Relaxed structures: amorphous Zn57Sn25Ge11In7 oxide

A learned potential made each cell by melting and quenching, and DFT then relaxed it at 0 K.

A cell of the glass, with its volume free (Ge5In2O59Sn11Zn24), relaxed in r2SCAN+rVV10:
101
Lattice="10.6451 0 0 0 10.6451 0 0 0 10.6451" pbc="T T T"
O 6.742 4.894 0.003
Ge 5.568 3.458 0.089
Ge 2.844 4.321 0.054
O 4.849 7.522 0.118
Zn 8.977 0.779 0.214
Zn 6.486 9.184 0.167
O 3.792 2.696 0.382
O 2.286 8.536 0.407
Zn 8.705 6.018 0.455
O 10.381 2.148 0.632
O 7.253 7.408 0.821
O 4.955 10.455 0.784
Ge 5.844 6.228 0.92
O 4.393 4.939 1.177
Zn 1.491 6.962 1.333
O 7.82 10.33 1.288
O 1.849 4.16 1.538
O 10.234 7.032 1.497
Zn 1.172 1.107 1.605
Zn 3.751 9.004 1.573
Zn 9.317 8.878 1.683
O 6.066 2.771 1.781
Sn 10.548 3.859 1.877
Zn 6.438 0.766 2.043
O 8.673 4.629 2.207
Zn 4.086 2.776 2.317
O 0.06 10.195 2.342
O 2.889 1.305 2.738
O 6.058 5.973 2.731
O 2.69 6.756 2.895
Zn 6.982 4.124 2.969
O 4.98 8.853 3.075
O 0.395 2.424 3.182
Zn 9.199 6.257 3.225
Zn 4.14 5.471 3.322
O 8.53 8.02 3.342
Zn 6.6 7.871 3.376
O 2.547 9.47 3.374
Zn 4.145 0.053 3.715
O 0.126 5.077 3.748
Ge 0.914 9.888 3.821
O 5.994 0.752 3.967
O 3.634 3.642 3.968
Zn 1.193 6.659 4.016
Sn 2.015 2.245 4.335
Zn 3.61 8.024 4.269
O 0.313 8.427 4.696
O 6.555 3.576 4.782
O 0.916 0.557 5.002
O 4.466 6.488 5.13
Zn 8.877 8.571 5.184
O 6.87 8.508 5.301
O 3.513 1.194 5.414
Zn 4.808 2.785 5.37
O 8.828 5.606 5.538
Sn 6.728 10.515 5.617
Sn 10.52 4.482 5.731
O 9.274 2.809 5.797
O 1.599 3.485 5.869
O 1.247 6.198 6.002
O 2.794 8.665 6.042
O 8.714 10.433 6.002
Ge 7.585 3.113 6.116
Zn 3.089 5.57 6.153
Zn 5.363 7.824 6.442
Zn 10.24 0.912 6.534
O 5.13 9.842 6.624
O 6.7 1.661 6.699
Sn 0.951 8.133 6.713
O 4.163 4.028 6.768
O 9.529 7.894 6.985
Sn 3.227 10.426 6.967
O 7.26 4.195 7.527
Sn 8.505 5.983 7.48
O 1.058 10.043 7.473
O 6.623 6.718 7.635
Zn 2.361 2.872 7.675
O 10.175 4.74 7.808
O 3.994 6.667 7.826
O 0.531 1.936 7.858
Sn 5.389 5.134 7.881
O 3.563 1.406 8.113
Zn 7.104 1.124 8.606
O 1.288 7.616 8.642
In 8.72 8.799 8.753
O 3.483 9.555 8.895
O 7.014 9.84 8.999
O 8.709 1.902 9.267
Sn 10.4 2.994 9.328
O 1.781 3.718 9.339
Zn 0.428 5.949 9.336
O 9.017 6.771 9.265
O 4.527 4.352 9.452
Sn 3.278 7.574 9.47
In 1.193 9.781 9.627
O 5.832 1.932 9.798
Sn 3.982 0.862 10.006
O 9.874 9.675 10.223
O 2.292 6.014 10.351
O 2.063 0.716 10.568
O 10.131 4.649 10.552

A cell of the glass, with its volume free (Ge4In4O58Sn10Zn24), relaxed in r2SCAN+rVV10:
100
Lattice="10.6674 0 0 0 10.6674 0 0 0 10.6674" pbc="T T T"
Sn 5.265 6.916 0.099
O 10.163 6.329 0.168
Sn 10.115 4.34 0.389
O 6.119 0.141 0.602
Ge 7.258 4.742 0.595
O 9.095 9.262 0.579
Zn 7.234 1.748 0.746
Zn 1.536 2.006 0.716
O 3.447 2.084 0.996
O 4.031 5.319 0.986
O 6.206 3.385 1.074
O 4.38 8.444 1.208
Sn 4.233 0.256 1.321
Zn 9.869 0.355 1.333
Zn 7.114 9.114 1.252
Sn 10.574 8.008 1.389
O 1.053 4.079 1.521
O 6.556 6.119 1.589
O 8.681 4.524 1.773
Zn 2.364 5.434 1.944
O 2.533 10.118 2.045
O 8.45 1.495 2.243
O 1.597 7.239 2.216
O 0.482 1.541 2.331
Zn 5.178 5.09 2.649
O 10.477 9.616 2.757
O 9.581 7.071 2.919
In 3.226 8.284 2.999
O 7.201 8.988 3.138
O 4.974 0.669 3.202
Zn 0.987 3.323 3.403
Sn 1.303 0.126 3.536
Zn 8.49 5.508 3.53
O 4.412 6.751 3.644
Ge 8.604 2.243 3.848
O 1.931 5.042 3.877
Zn 6.104 7.607 3.94
Zn 9.049 8.732 3.887
Zn 6.575 10.658 4.001
O 2.271 1.911 4.134
O 7.556 3.626 4.053
O 4.819 3.982 4.147
Zn 0.594 6.446 4.066
Zn 4.238 2.175 4.177
O 10.052 3.012 4.574
O 7.012 6.109 4.648
O 2.672 9.527 4.643
O 8.13 0.831 4.828
Zn 3.448 5.451 5.044
O 0.488 8.186 4.995
O 9.818 5.781 5.335
O 0.44 0.397 5.39
O 5.622 9.424 5.398
Sn 6.379 4.416 5.556
O 8.342 8.863 5.85
Zn 4.019 10.329 5.981
Sn 1.729 1.765 6.127
O 2.996 7.105 6.123
Zn 9.31 0.137 6.209
O 3.748 1.581 6.238
Ge 1.859 8.453 6.162
Zn 9.693 7.485 6.349
O 6.259 2.663 6.546
O 1.244 3.664 6.453
Sn 9.921 4.176 6.487
O 4.701 4.987 6.592
Ge 6.721 8.86 6.661
O 7.931 4.667 7.101
O 2.648 9.682 7.238
O 6.207 7.334 7.299
O 9.393 2.399 7.404
O 0.676 7.921 7.435
Zn 4.522 3.001 7.462
Zn 4.288 6.658 7.545
O 6.739 10.083 7.955
O 9.704 10.308 8.022
O 1.406 1.475 8.063
In 7.46 2.774 8.299
O 0.072 5.141 8.279
Zn 7.42 6.141 8.339
O 8.906 7.439 8.4
Zn 1.573 3.86 8.462
O 3.377 3.819 8.805
Zn 2.069 10.545 8.938
Sn 10.221 1.336 8.991
Sn 0.118 6.989 9.027
O 5.62 2.18 9.177
Zn 5.498 0.213 9.269
O 3.882 7.18 9.342
In 8.304 9.347 9.267
O 8.345 1.257 9.822
O 6.23 5.373 9.771
O 0.377 2.999 9.927
O 8.389 4.111 9.957
O 3.712 10.385 9.988
O 6.739 8.217 10.263
O 1.052 8.287 10.298
Zn 2.963 8.547 10.347
O 0.645 0.409 10.426
In 4.463 3.508 10.489

A cell of the glass, with its volume free (Ge5In2O59Sn11Zn24), relaxed in r2SCAN+rVV10:
101
Lattice="10.821 0 0 0 10.821 0 0 0 10.821" pbc="T T T"
O 7.012 6.909 0.105
O 2.972 9.718 0.118
O 8.626 4.341 0.208
O 4.967 1.231 0.387
O 9.086 9.59 0.481
Ge 4.609 2.885 0.703
O 8.266 1.245 0.923
O 0.474 3.361 0.913
O 6.238 3.563 0.999
Zn 1.001 7.132 1.051
O 5.874 9.501 1.149
Zn 2.172 4.333 1.189
Sn 7.273 5.385 1.3
Zn 7.532 10.287 1.446
Zn 0.85 1.613 1.62
Zn 10.154 4.634 1.874
O 9.018 6.286 1.877
Zn 10.233 9.583 2.02
Zn 2.589 9.941 1.964
O 3.685 3.232 2.186
O 1.231 5.585 2.33
O 5.687 6.116 2.334
Zn 5.511 8.037 2.331
O 1.063 8.682 2.26
O 2.263 0.904 2.723
Zn 8.802 1.928 2.668
O 10.387 0.624 2.876
O 3.82 9.016 3.128
O 8.685 9.036 3.109
O 8.943 3.729 3.178
Zn 8.987 7.118 3.577
O 7.562 0.828 3.733
Sn 3.422 2.057 3.835
Zn 5.921 5.228 3.99
Zn 1.988 5.442 4.089
O 4.929 0.722 4.24
Zn 1.424 8.418 4.204
O 6.188 8.96 4.215
O 5.57 3.328 4.391
Ge 4.666 9.797 4.441
O 7.399 6.385 4.466
Ge 0.114 0.637 4.592
O 3.081 3.89 4.707
O 10.618 7.312 4.675
Sn 7.99 9.87 4.744
O 0.267 2.362 4.945
O 2.688 7.081 4.857
Zn 9.465 3.692 5.027
O 1.309 10.231 5.037
Sn 6.635 1.782 5.231
O 9.548 0.136 5.572
O 0.868 4.898 5.678
O 2.937 1.634 5.777
O 5.025 5.522 5.798
Ge 4.421 3.845 5.965
O 3.894 9.373 5.995
Ge 10.685 6.273 6.09
O 8.234 2.632 6.239
O 9.167 5.362 6.166
Sn 3.995 7.284 6.32
O 8.329 8.531 6.263
O 6.856 10.804 6.264
Sn 7.534 6.662 6.394
In 1.503 3.103 6.635
O 5.504 2.589 6.74
In 2.393 10.753 6.913
O 5.835 7.69 7.084
Zn 9.694 1.216 7.362
O 3.355 3.876 7.408
Zn 7.312 3.651 7.626
O 0.015 7.048 7.62
O 0.831 1.422 7.676
O 2.983 6.717 7.893
Sn 7.49 9.679 7.865
O 7.167 5.508 7.957
Zn 5.17 1.564 8.416
O 1.641 9.416 8.416
O 9.361 10.277 8.369
Zn 10.634 8.762 8.517
O 3.693 0.42 8.705
O 1.09 4.265 8.76
O 7.788 7.992 8.822
O 6.391 2.854 9.122
Sn 3.104 5.012 9.084
Sn 6.067 6.888 9.145
O 6.426 10.788 9.133
O 9.252 2.156 9.183
Zn 0.342 5.976 9.255
Zn 2.766 8.069 9.453
O 4.734 8.368 9.472
O 4.945 5.38 9.641
Zn 1.974 0.122 9.702
Zn 0.273 2.77 9.78
Zn 9.587 0.286 10.198
O 10.591 7.481 10.283
Sn 4.87 10.181 10.345
O 2.179 6.317 10.414
Sn 7.741 2.666 10.487
O 3.272 3.506 10.513
O 0.569 0.91 10.643
Zn 8.733 7.773 10.682

A cell of the glass, with its volume free (Ge4In4O58Sn10Zn24), relaxed in r2SCAN+rVV10:
100
Lattice="10.7028 0 0 0 10.7028 0 0 0 10.7028" pbc="T T T"
O 5.3 3.574 0.031
O 8.723 8.636 0.066
Sn 9.52 4.724 0.158
O 7.748 5.657 0.151
O 1.025 9.953 0.413
O 5.77 0.578 0.463
O 2.759 1.571 0.481
O 0.79 3.813 0.634
Ge 1.078 2.104 0.742
Zn 7.752 1.543 0.756
Sn 1.591 5.745 0.776
O 3.683 9.301 0.933
O 5.979 7.868 1.049
O 8.716 3.276 1.202
O 3.464 6.365 1.182
Sn 4.643 2.075 1.258
Zn 6.9 4.297 1.348
O 9.083 0.198 1.57
O 1.082 7.498 1.79
Zn 5.386 9.857 1.846
O 10.312 5.518 1.902
Sn 2.354 10.496 1.879
O 6.476 2.427 2.049
Zn 8.215 9.262 2.024
O 0.931 1.28 2.339
O 8.53 7.435 2.524
O 4.094 0.638 2.652
O 3.894 3.288 2.712
Ge 10.264 7.29 2.76
O 6.288 5.293 2.88
Zn 2.727 7.538 2.939
Zn 6.593 7.334 3.131
O 6.67 9.462 3.22
Sn 4.32 5.144 3.345
Zn 10.096 0.324 3.352
Zn 9.931 4.378 3.436
O 2.331 5.462 3.398
O 4.599 7.196 3.543
O 10.435 8.961 3.618
O 2.449 9.444 3.56
Zn 7.316 2.488 3.701
Zn 4.209 1.94 4.158
O 8.57 1.056 4.299
O 10.359 6.329 4.29
O 8.38 3.899 4.483
O 0.399 3.517 4.869
Zn 6.962 5.148 4.89
O 5.986 1.841 5.026
In 6.905 10.582 4.973
Zn 4.343 8.144 5.135
Sn 1.186 9.157 5.144
O 4.941 4.553 5.196
O 0.377 0.3 5.341
In 1.315 5.464 5.259
O 7.196 7.076 5.285
O 2.325 7.474 5.266
Zn 9.381 2.511 5.505
Zn 9.067 7.201 5.505
O 5.039 9.825 5.694
O 3.245 1.716 5.804
Zn 1.315 2 5.834
O 10.425 8.336 6.391
Zn 5.561 2.883 6.665
O 7.768 9.753 6.74
Sn 3.948 0.239 6.914
Zn 5.071 5.516 6.889
O 9.655 5.718 6.88
O 4.811 7.347 6.894
O 2.361 9.58 6.896
Zn 9.769 10.248 6.861
O 6.907 4.494 7.04
O 9.182 1.51 7.13
Zn 6.622 8.149 7.08
O 1.692 5.904 7.307
Zn 2.933 7.516 7.349
O 1.165 2.667 7.647
O 5.689 1.159 7.725
Ge 8.29 5.191 7.846
Zn 7.566 0.737 7.903
O 4.292 4.019 7.952
Zn 2.095 4.168 8.151
In 0.042 7.132 8.152
O 7.896 6.892 8.359
Zn 10.183 2.434 8.498
O 10.577 9.504 8.695
O 3.598 0.189 8.872
O 9.027 4.023 8.98
O 5.82 8.704 9.236
In 1.916 9.825 9.206
O 2.655 7.846 9.296
Zn 5.485 10.642 9.435
Ge 4.437 4.603 9.637
O 5.236 6.162 9.577
O 8.185 0.668 9.709
O 2.708 4.761 9.929
O 0.137 6.096 10.002
O 0.033 1.514 10.159
Sn 7.229 7.473 10.209
Sn 9.77 10.331 10.419
Sn 4.274 7.721 10.539

A cell of the glass, with its volume free (Ge5In2O59Sn11Zn24), relaxed in r2SCAN+rVV10:
101
Lattice="10.6903 0 0 0 10.6903 0 0 0 10.6903" pbc="T T T"
O 2.663 1.217 0.078
O 0.737 8.808 0.08
Zn 9.977 2.235 0.274
O 1.46 6.221 0.331
Zn 7.304 7.134 0.287
O 8.633 9.008 0.262
O 3.326 9.28 0.382
O 1.013 3.301 0.522
O 10.434 0.423 0.677
O 9.223 6.21 0.751
Zn 7.231 10.273 0.784
Zn 1.687 10.418 0.894
O 5.398 0.382 1.053
O 3.954 4.862 1.056
O 6.04 2.943 1.22
Zn 10.153 7.832 1.26
O 8.652 3.316 1.373
O 6.291 8.376 1.541
O 6.891 5.555 1.588
Ge 5.483 4.541 1.8
Zn 2.296 5.638 1.935
Zn 4.393 8.509 1.872
Zn 1.498 2.609 2.28
Sn 8.825 5.068 2.405
O 7.999 0.376 2.488
Ge 4.788 0.783 2.615
Zn 7.521 2.272 2.673
Sn 9.95 10.63 2.678
O 1.262 10.189 2.835
O 2.849 7.374 2.858
O 9.516 8.621 2.924
Zn 7.444 8.108 3.012
O 3.267 1.708 3.054
O 10.589 1.886 3.134
O 2.039 4.229 3.223
O 10.493 5.844 3.254
O 4.151 9.949 3.307
O 5.297 4.36 3.523
O 5.964 1.471 3.763
O 7.951 6.291 3.869
O 8.456 3.448 4.042
Zn 3.632 3.55 3.993
Sn 2.492 0.044 4.325
Zn 9.676 7.269 4.403
Zn 7.231 0.038 4.559
Zn 6.954 4.837 4.621
Zn 0.796 4.864 4.574
Ge 2.752 7.419 4.615
O 7.089 8.877 4.713
O 9.271 0.19 4.846
Sn 9.885 2.128 5.034
O 4.262 6.711 5.162
Zn 5.758 7.827 5.371
O 2.273 8.978 5.358
O 1.181 1.043 5.512
Zn 5.323 2.21 5.548
O 1.76 6.259 5.587
O 3.957 0.704 5.719
O 3.396 3.391 5.903
O 0.21 3.618 5.897
O 6.171 3.824 5.965
O 9.933 7.853 6.18
O 6.385 0.637 6.422
Zn 3.466 5.255 6.359
Zn 9.871 9.881 6.443
O 6.566 6.67 6.79
In 2.342 1.998 7.02
O 9.036 2.028 6.995
O 4.795 8.827 6.964
Ge 4.817 10.597 7.199
O 8.534 5.062 7.384
Zn 0.683 6.872 7.354
Zn 2.071 9.458 7.389
In 8.402 7.292 7.601
Sn 6.565 4.64 7.684
Sn 10.033 3.691 7.793
O 4.598 5.486 7.878
O 8.486 9.863 7.966
O 0.382 10.122 7.985
O 3.217 0.243 8.058
Sn 7.511 0.928 8.149
O 2.32 7.719 8.173
O 0.592 5.159 8.297
Sn 5.212 7.401 8.33
O 0.889 2.31 8.531
O 6.632 2.726 8.463
O 5.678 0.036 8.797
O 10.01 7.493 8.903
O 3.324 3.329 9.038
O 6.966 7.667 9.17
Sn 9.918 9.478 9.507
O 9.276 3.599 9.651
O 6.418 4.91 9.724
Zn 4.229 4.886 9.795
Ge 2.013 2.625 9.925
Zn 10.489 5.698 10.008
O 4.261 6.986 10.038
Zn 4.229 0.217 10.124
O 7.945 1.191 10.16
Sn 2.384 7.735 10.165
Sn 7.363 3.204 10.356

A cell of the glass, with its volume free (Ge5In4O60Sn10Zn24), relaxed in r2SCAN+rVV10:
103
Lattice="10.9398 0 0 0 10.9398 0 0 0 10.9398" pbc="T T T"
O 6.093 9.278 0.088
O 3.326 9.795 0.077
Sn 3.417 6.093 0.284
O 10.305 6.62 0.303
Sn 9.31 4.892 0.581
Sn 1.401 9.545 0.636
Sn 4.939 10.864 0.564
O 7.634 3.83 0.687
Zn 8.14 1.974 0.848
Zn 2.018 2.07 0.88
O 1.819 7.482 0.908
O 10.365 9.699 1.054
O 6.545 1.075 1.221
O 3.925 1.532 1.446
Sn 9.295 8.056 1.422
Zn 6.187 4.909 1.516
Zn 6.288 7.935 1.529
O 2.369 4.973 1.628
O 4.965 6.497 1.608
O 9.824 1.728 1.821
O 7.97 6.43 1.974
O 10.461 4.765 2.249
O 7.812 9.161 2.284
Zn 10.422 0.024 2.616
Sn 1.003 6.251 2.586
O 1.559 10.169 2.597
O 1.621 2.313 2.756
O 5.016 10.53 2.804
Sn 5.757 1.625 2.953
O 6.368 3.6 3.067
O 10.434 7.609 3.056
Zn 10.681 3.038 3.178
Zn 2.783 3.834 3.236
In 2.886 0.637 3.308
Zn 4.236 6.937 3.495
O 2.413 7.352 3.558
O 5.977 7.795 3.673
Sn 6.649 9.714 3.907
O 7.191 0.747 4.036
O 4.172 2.18 4.081
O 4.165 5.016 4.063
In 7.951 6.801 4.123
O 1.304 4.9 4.233
Zn 1.854 8.935 4.394
O 10.092 10.65 4.423
Ge 5.684 4.358 4.512
Zn 10.158 8.74 4.803
O 10.067 2.637 4.95
Zn 8.89 1.125 5.019
O 2.983 10.397 5.033
O 8.151 8.781 5.108
O 6.824 5.465 5.27
O 9.622 6.537 5.365
O 5.931 9.81 5.833
Ge 1.812 4.922 5.924
O 0.758 8.596 5.944
Zn 3.937 2.452 6.042
O 5.76 3.369 5.985
O 2.219 3.188 6.178
Zn 0.366 2.4 6.329
O 2.903 6.092 6.478
Sn 4.087 10.178 6.641
O 8.013 0.761 6.83
Ge 9.814 5.688 6.843
O 0.341 4.72 6.981
Sn 7.704 9.58 6.959
O 4.641 1.077 7.062
Ge 6.759 4.465 7.099
O 8.518 4.596 7.238
In 0.573 9.753 7.596
O 4.304 8.518 7.694
O 0.304 1.148 7.806
Zn 3.985 6.445 7.948
O 9.469 9.705 7.942
O 5.725 5.556 7.992
O 7.361 7.751 7.984
O 2.54 10.499 7.991
Zn 9.393 0.822 8.246
In 6.337 1.282 8.217
O 10.056 6.763 8.309
O 6.728 3.247 8.473
O 6.66 10.182 8.604
Zn 1.976 1.09 9.012
Ge 8.552 7.217 9.163
Zn 5.759 8.417 9.155
Zn 3.105 8.902 9.257
O 1.113 8.838 9.544
O 2.125 5.694 9.624
Zn 1.124 4.12 9.721
Zn 6.405 4.715 9.752
O 4.279 7.226 9.803
O 4.992 1.095 9.858
Zn 0.699 6.984 9.854
O 2.424 2.713 9.964
O 8.015 5.779 10.012
O 8.686 0.956 10.072
Zn 7.819 10.192 10.301
O 10.398 3.568 10.398
O 8.563 8.419 10.444
Zn 4.324 2.743 10.464
O 1.132 0.567 10.824
Zn 10.438 1.594 10.854
O 4.84 4.489 10.911
